Relaxed structures from a DFT study of CH3C(CH)NC(CH3)(O)O adsorbed on Cu(111)

They can include metastable forms and reference structures, such as a clean host or a free molecule. Learned potentials proposed many of the starting structures, and made any amorphous part.

A slab (C5Cu64H7NO2), relaxed in rev-vdW-DF2 with the first 32 atoms held:
79
Lattice="10.2041 0 0 -5.102 8.837 0 0 0 22.5" pbc="T T F"
Cu 1.276 0.736 6
Cu 3.826 0.736 6
Cu 6.378 0.736 6
Cu 8.929 0.736 6
Cu 0 2.946 6
Cu 2.551 2.946 6
Cu 5.102 2.946 6
Cu 7.653 2.946 6
Cu -1.276 5.155 6
Cu 1.275 5.155 6
Cu 3.826 5.155 6
Cu 6.378 5.155 6
Cu -2.551 7.364 6
Cu 0 7.364 6
Cu 2.551 7.364 6
Cu 5.102 7.364 6
Cu 0 0 8.083
Cu 2.551 0 8.083
Cu 5.102 0 8.083
Cu 7.653 0 8.083
Cu -1.276 2.209 8.083
Cu 1.275 2.209 8.083
Cu 3.826 2.209 8.083
Cu 6.378 2.209 8.083
Cu -2.551 4.418 8.083
Cu 0 4.418 8.083
Cu 2.551 4.418 8.083
Cu 5.102 4.418 8.083
Cu -3.827 6.628 8.083
Cu -1.276 6.628 8.083
Cu 1.276 6.628 8.083
Cu 3.826 6.628 8.083
Cu 2.527 1.492 10.13
Cu 7.64 1.472 10.133
Cu 3.796 3.693 10.136
Cu 6.359 3.687 10.137
Cu 5.075 5.899 10.135
Cu -1.296 8.11 10.144
Cu 1.267 8.118 10.141
Cu 3.81 8.1 10.127
Cu -0.033 1.472 10.152
Cu 5.108 1.466 10.169
Cu -1.296 3.704 10.156
Cu 1.247 3.716 10.162
Cu -2.558 5.907 10.184
Cu -0.028 5.907 10.182
Cu 2.494 5.915 10.21
Cu -3.812 8.091 10.184
Cu -0.006 7.5 12.126
Cu 1.25 0.747 12.2
Cu 8.918 0.735 12.225
Cu 3.772 0.809 12.177
Cu -0.042 2.894 12.192
Cu 7.593 2.944 12.162
Cu 2.515 2.962 12.195
Cu 5.053 2.968 12.202
Cu 6.297 5.134 12.183
Cu 3.791 5.16 12.201
Cu 5.103 7.355 12.187
Cu 6.369 0.825 12.3
Cu -1.367 5.061 12.251
Cu 1.243 5.165 12.308
Cu -2.563 7.411 12.343
Cu 2.603 7.395 12.265
O -1.823 6.298 13.817
C 2.187 8.688 13.785
O 0.089 5.022 13.913
N 0.248 7.328 14.044
H 8.072 0.337 14.386
C -0.554 6.163 14.455
C 1.365 7.81 14.578
C -0.832 5.957 15.941
H -1.612 5.189 16.015
H 2.056 6.36 16.009
C 1.849 7.44 15.959
H 2.774 7.977 16.194
H -1.208 6.884 16.395
H 0.055 5.606 16.477
H 1.099 7.675 16.726

A slab (C5Cu64H7NO2), relaxed in rev-vdW-DF2 with the first 32 atoms held:
79
Lattice="10.2041 0 0 -5.102 8.837 0 0 0 22.5" pbc="T T F"
Cu 1.276 0.736 6
Cu 3.826 0.736 6
Cu 6.378 0.736 6
Cu 8.929 0.736 6
Cu 0 2.946 6
Cu 2.551 2.946 6
Cu 5.102 2.946 6
Cu 7.653 2.946 6
Cu -1.276 5.155 6
Cu 1.275 5.155 6
Cu 3.826 5.155 6
Cu 6.378 5.155 6
Cu -2.551 7.364 6
Cu 0 7.364 6
Cu 2.551 7.364 6
Cu 5.102 7.364 6
Cu 0 0 8.083
Cu 2.551 0 8.083
Cu 5.102 0 8.083
Cu 7.653 0 8.083
Cu -1.276 2.209 8.083
Cu 1.275 2.209 8.083
Cu 3.826 2.209 8.083
Cu 6.378 2.209 8.083
Cu -2.551 4.418 8.083
Cu 0 4.418 8.083
Cu 2.551 4.418 8.083
Cu 5.102 4.418 8.083
Cu -3.827 6.628 8.083
Cu -1.276 6.628 8.083
Cu 1.276 6.628 8.083
Cu 3.826 6.628 8.083
Cu 2.536 1.495 10.139
Cu 7.637 1.464 10.124
Cu 6.372 3.638 10.096
Cu -2.541 5.915 10.114
Cu 5.05 5.926 10.105
Cu 1.256 8.096 10.127
Cu -0.024 1.501 10.159
Cu 5.081 1.503 10.174
Cu -1.296 3.707 10.178
Cu 1.24 3.693 10.176
Cu 3.827 3.711 10.193
Cu -0.042 5.886 10.199
Cu 2.546 5.885 10.179
Cu -3.844 8.102 10.175
Cu -1.306 8.109 10.177
Cu 3.822 8.12 10.204
Cu 6.348 5.113 11.92
Cu 6.323 0.701 12.187
Cu 1.278 0.778 12.163
Cu 3.806 0.768 12.212
Cu 7.59 2.854 12.175
Cu 2.518 2.963 12.203
Cu 1.262 5.189 12.229
Cu -0.005 7.375 12.216
Cu 2.511 7.383 12.219
Cu 8.887 0.753 12.26
Cu 5.071 2.926 12.316
Cu 0.006 3.013 12.316
Cu 3.787 5.19 12.336
Cu -2.507 7.419 12.274
Cu 5.044 7.409 12.289
Cu -1.316 5.204 12.367
O 6.426 6.542 13.575
C -1.255 2.54 13.745
O 5.278 4.535 13.762
N -2.535 4.585 13.933
H 9.204 1.652 14.35
C 6.37 5.298 14.275
C 7.92 3.321 14.371
H 6.071 2.823 15.384
C 7.154 2.691 15.511
H 7.371 1.617 15.561
C 6.18 5.632 15.751
H 5.344 6.341 15.817
H -3.117 6.113 16.142
H 5.937 4.753 16.354
H 7.45 3.149 16.467

A slab (C5Cu64H7NO2), relaxed in rev-vdW-DF2 with the first 32 atoms held:
79
Lattice="10.2041 0 0 -5.102 8.837 0 0 0 22.5" pbc="T T F"
Cu 1.276 0.736 6
Cu 3.826 0.736 6
Cu 6.378 0.736 6
Cu 8.929 0.736 6
Cu 0 2.946 6
Cu 2.551 2.946 6
Cu 5.102 2.946 6
Cu 7.653 2.946 6
Cu -1.276 5.155 6
Cu 1.275 5.155 6
Cu 3.826 5.155 6
Cu 6.378 5.155 6
Cu -2.551 7.364 6
Cu 0 7.364 6
Cu 2.551 7.364 6
Cu 5.102 7.364 6
Cu 0 0 8.083
Cu 2.551 0 8.083
Cu 5.102 0 8.083
Cu 7.653 0 8.083
Cu -1.276 2.209 8.083
Cu 1.275 2.209 8.083
Cu 3.826 2.209 8.083
Cu 6.378 2.209 8.083
Cu -2.551 4.418 8.083
Cu 0 4.418 8.083
Cu 2.551 4.418 8.083
Cu 5.102 4.418 8.083
Cu -3.827 6.628 8.083
Cu -1.276 6.628 8.083
Cu 1.276 6.628 8.083
Cu 3.826 6.628 8.083
Cu -0.015 1.482 10.138
Cu 1.262 3.706 10.135
Cu 3.796 3.698 10.138
Cu 2.534 5.91 10.132
Cu -3.845 8.1 10.133
Cu -1.301 8.105 10.134
Cu 3.808 8.105 10.138
Cu 2.523 1.508 10.171
Cu 5.081 1.478 10.151
Cu 7.626 1.492 10.19
Cu -1.309 3.691 10.161
Cu 6.354 3.682 10.183
Cu -2.588 5.887 10.169
Cu -0.006 5.897 10.155
Cu 5.085 5.872 10.206
Cu 1.253 8.149 10.187
Cu 4.963 2.91 12.126
Cu 1.25 0.719 12.207
Cu 3.762 0.695 12.185
Cu 8.959 0.714 12.187
Cu 0.001 2.932 12.158
Cu -1.24 5.19 12.198
Cu 1.258 5.187 12.237
Cu -2.577 7.371 12.198
Cu -0.028 7.38 12.203
Cu 2.532 7.411 12.191
Cu 5.087 7.374 12.205
Cu 6.317 0.736 12.347
Cu 2.45 2.929 12.293
Cu 7.741 2.953 12.255
Cu 3.745 5.226 12.257
Cu 6.355 5.172 12.305
O 6.906 1.929 13.826
C 2.832 4.213 13.772
O 7.065 4.22 13.897
N 4.982 3.219 14.047
H 2.022 4.646 14.38
C 6.389 3.1 14.454
C 4.014 3.964 14.565
C 6.705 2.977 15.942
C 4.104 4.611 15.925
H 7.757 2.678 16.023
H 4.954 5.31 15.955
H 3.189 5.174 16.141
H 6.082 2.198 16.404
H 6.571 3.928 16.467
H 4.254 3.864 16.717

A slab (C5Cu64H7NO2), relaxed in rev-vdW-DF2 with the first 32 atoms held:
79
Lattice="10.2041 0 0 -5.102 8.837 0 0 0 22.5" pbc="T T F"
Cu 1.276 0.736 6
Cu 3.826 0.736 6
Cu 6.378 0.736 6
Cu 8.929 0.736 6
Cu 0 2.946 6
Cu 2.551 2.946 6
Cu 5.102 2.946 6
Cu 7.653 2.946 6
Cu -1.276 5.155 6
Cu 1.275 5.155 6
Cu 3.826 5.155 6
Cu 6.378 5.155 6
Cu -2.551 7.364 6
Cu 0 7.364 6
Cu 2.551 7.364 6
Cu 5.102 7.364 6
Cu 0 0 8.083
Cu 2.551 0 8.083
Cu 5.102 0 8.083
Cu 7.653 0 8.083
Cu -1.276 2.209 8.083
Cu 1.275 2.209 8.083
Cu 3.826 2.209 8.083
Cu 6.378 2.209 8.083
Cu -2.551 4.418 8.083
Cu 0 4.418 8.083
Cu 2.551 4.418 8.083
Cu 5.102 4.418 8.083
Cu -3.827 6.628 8.083
Cu -1.276 6.628 8.083
Cu 1.276 6.628 8.083
Cu 3.826 6.628 8.083
Cu 0.012 1.509 10.104
Cu 7.603 1.505 10.109
Cu 3.802 3.679 10.127
Cu -2.571 5.916 10.139
Cu 2.528 5.889 10.123
Cu 3.793 8.062 10.094
Cu 2.511 1.472 10.185
Cu 5.106 1.466 10.199
Cu -1.294 3.687 10.173
Cu 1.233 3.71 10.203
Cu 6.366 3.696 10.173
Cu -0.013 5.923 10.168
Cu 5.082 5.926 10.176
Cu -3.866 8.135 10.187
Cu -1.274 8.105 10.177
Cu 1.261 8.126 10.183
Cu 8.897 0.697 11.916
Cu 3.792 0.773 12.229
Cu 2.541 2.967 12.216
Cu 5.06 2.962 12.22
Cu 3.835 5.125 12.186
Cu -1.322 5.202 12.167
Cu 6.355 5.191 12.218
Cu 2.568 7.276 12.181
Cu -2.565 7.382 12.2
Cu 1.262 0.772 12.335
Cu 0.022 3.001 12.289
Cu 7.564 3.005 12.267
Cu 1.265 5.177 12.26
Cu -0.051 7.436 12.333
Cu 5.084 7.358 12.308
Cu 6.376 0.789 12.361
O 8.866 2.126 13.551
O 10.024 0.121 13.786
C 1.22 6.989 13.765
N 7.628 0.179 13.924
C 8.927 0.886 14.27
H 0.977 6.091 14.357
C 2.256 7.762 14.382
H 4.097 7.266 15.406
C 3.013 7.143 15.534
H 2.786 6.073 15.6
C 9.1 1.25 15.743
H -0.264 1.956 15.803
H 8.192 1.746 16.112
H 9.331 0.382 16.367
H 2.718 7.619 16.482

A slab (C5Cu64H7NO2), relaxed in rev-vdW-DF2 with the first 32 atoms held:
79
Lattice="10.2041 0 0 -5.102 8.837 0 0 0 22.5" pbc="T T F"
Cu 1.276 0.736 6
Cu 3.826 0.736 6
Cu 6.378 0.736 6
Cu 8.929 0.736 6
Cu 0 2.946 6
Cu 2.551 2.946 6
Cu 5.102 2.946 6
Cu 7.653 2.946 6
Cu -1.276 5.155 6
Cu 1.275 5.155 6
Cu 3.826 5.155 6
Cu 6.378 5.155 6
Cu -2.551 7.364 6
Cu 0 7.364 6
Cu 2.551 7.364 6
Cu 5.102 7.364 6
Cu 0 0 8.083
Cu 2.551 0 8.083
Cu 5.102 0 8.083
Cu 7.653 0 8.083
Cu -1.276 2.209 8.083
Cu 1.275 2.209 8.083
Cu 3.826 2.209 8.083
Cu 6.378 2.209 8.083
Cu -2.551 4.418 8.083
Cu 0 4.418 8.083
Cu 2.551 4.418 8.083
Cu 5.102 4.418 8.083
Cu -3.827 6.628 8.083
Cu -1.276 6.628 8.083
Cu 1.276 6.628 8.083
Cu 3.826 6.628 8.083
Cu -0.02 1.491 10.127
Cu 7.633 1.493 10.132
Cu 6.359 3.691 10.146
Cu 2.524 5.908 10.147
Cu -3.837 8.101 10.147
Cu 1.271 8.11 10.132
Cu 3.79 8.121 10.146
Cu 2.546 1.463 10.173
Cu 5.057 1.461 10.18
Cu -1.298 3.73 10.184
Cu 1.254 3.698 10.155
Cu 3.8 3.693 10.154
Cu -2.571 5.911 10.176
Cu -0.016 5.892 10.177
Cu 5.068 5.898 10.158
Cu -1.291 8.098 10.18
Cu 0.091 7.42 12.133
Cu 1.192 0.77 12.185
Cu 6.401 0.784 12.183
Cu 8.901 0.77 12.195
Cu 2.53 2.906 12.201
Cu 5.072 2.941 12.208
Cu -0.031 2.953 12.199
Cu 7.619 2.951 12.203
Cu 3.79 5.138 12.235
Cu 6.29 5.13 12.197
Cu -2.686 7.36 12.239
Cu 5.053 7.39 12.168
Cu -1.309 5.14 12.299
Cu 1.314 5.089 12.266
Cu 2.607 7.387 12.294
Cu 3.846 0.736 12.352
C 2.195 6.132 13.785
O -1.893 8.393 13.823
O -2.027 6.097 13.883
N 0.042 7.12 14.053
H 3.004 5.7 14.393
C -1.367 7.223 14.45
C 1.008 6.373 14.571
H 0.063 5.012 15.943
C 0.91 5.715 15.925
C -1.697 7.338 15.935
H -2.753 7.625 16.007
H 1.826 5.154 16.144
H -1.086 8.121 16.404
H -1.558 6.387 16.458
H 0.75 6.455 16.722
